Relaxed surfaces of BaSr2Ge3O9 (P-1)

Miller indices refer to the conventional cell with roughly a = 7.1 Å, b = 7.1 Å, c = 10.1 Å, alpha = 70.2°, beta = 83.0°, gamma = 77.1°. A slab's termination, or an adsorbate's site, needn't be the most stable one. Unless it was free, the lattice is the bulk crystal's, which may come from another functional.

A (001) slab (4 Ba, 12 Ge, 36 O and 8 Sr atoms), relaxed in r2SCAN:
60
Lattice="7.0991 0 0 -1.6025 6.9124 0 0 0 33.0214" pbc="T T F"
O 1.377 3.738 8.061
O 3.25 6.109 8.073
O 6.577 1.537 8.157
Ba 0.597 6.292 8.425
Sr 3.652 3.859 8.82
Ge 5.317 0.566 8.982
Ge 0.138 2.99 8.968
O 3.877 1.475 9.346
O 6.026 4.194 9.304
O 6.153 0.08 10.511
O 0.784 2.326 10.525
O 1.058 5.903 10.888
O 3.362 4.091 11.298
Ge -0.282 1.348 11.624
Sr 3.147 1.556 11.786
Sr 5.835 4.861 11.752
Ge 2.12 5.079 11.955
O 5.581 2.324 12.317
O 0.806 0.501 12.648
O 2.791 6.382 13.033
O 1.048 4.204 13.127
O 5.113 4.939 14.125
O 2.893 2.262 14.218
Ge 3.715 5.876 14.483
Ge 1.733 3.474 14.637
Sr 5.249 2.596 14.899
Ba 1.465 0.029 15.099
O 2.493 4.918 15.416
O 5.753 0.264 15.517
O 0.502 2.844 15.651
O 4.762 3.1 17.37
O -0.489 5.68 17.505
O 2.771 1.026 17.605
Ba 3.8 5.916 17.922
Sr 0.015 3.348 18.122
Ge 3.531 2.47 18.384
Ge 1.55 0.068 18.539
O 2.372 3.682 18.803
O 0.152 1.005 18.897
O 4.216 1.74 19.895
O 0.871 6.474 19.989
O 4.458 5.443 20.373
O -0.317 3.62 20.705
Ge 3.144 0.865 21.066
Sr 2.118 4.388 21.235
Sr 6.528 1.083 21.269
Ge 5.546 4.596 21.397
O 1.902 1.853 21.723
O 4.207 0.041 22.134
O 4.481 3.618 22.496
O -0.888 5.865 22.51
O 6.338 1.75 23.718
O 1.387 4.469 23.675
Ge -0.052 5.378 24.039
Ge 5.127 2.954 24.053
Sr 1.613 2.085 24.201
Ba 3.065 6.565 24.597
O 5.786 4.407 24.864
O 0.412 6.748 24.949
O 3.888 2.206 24.961
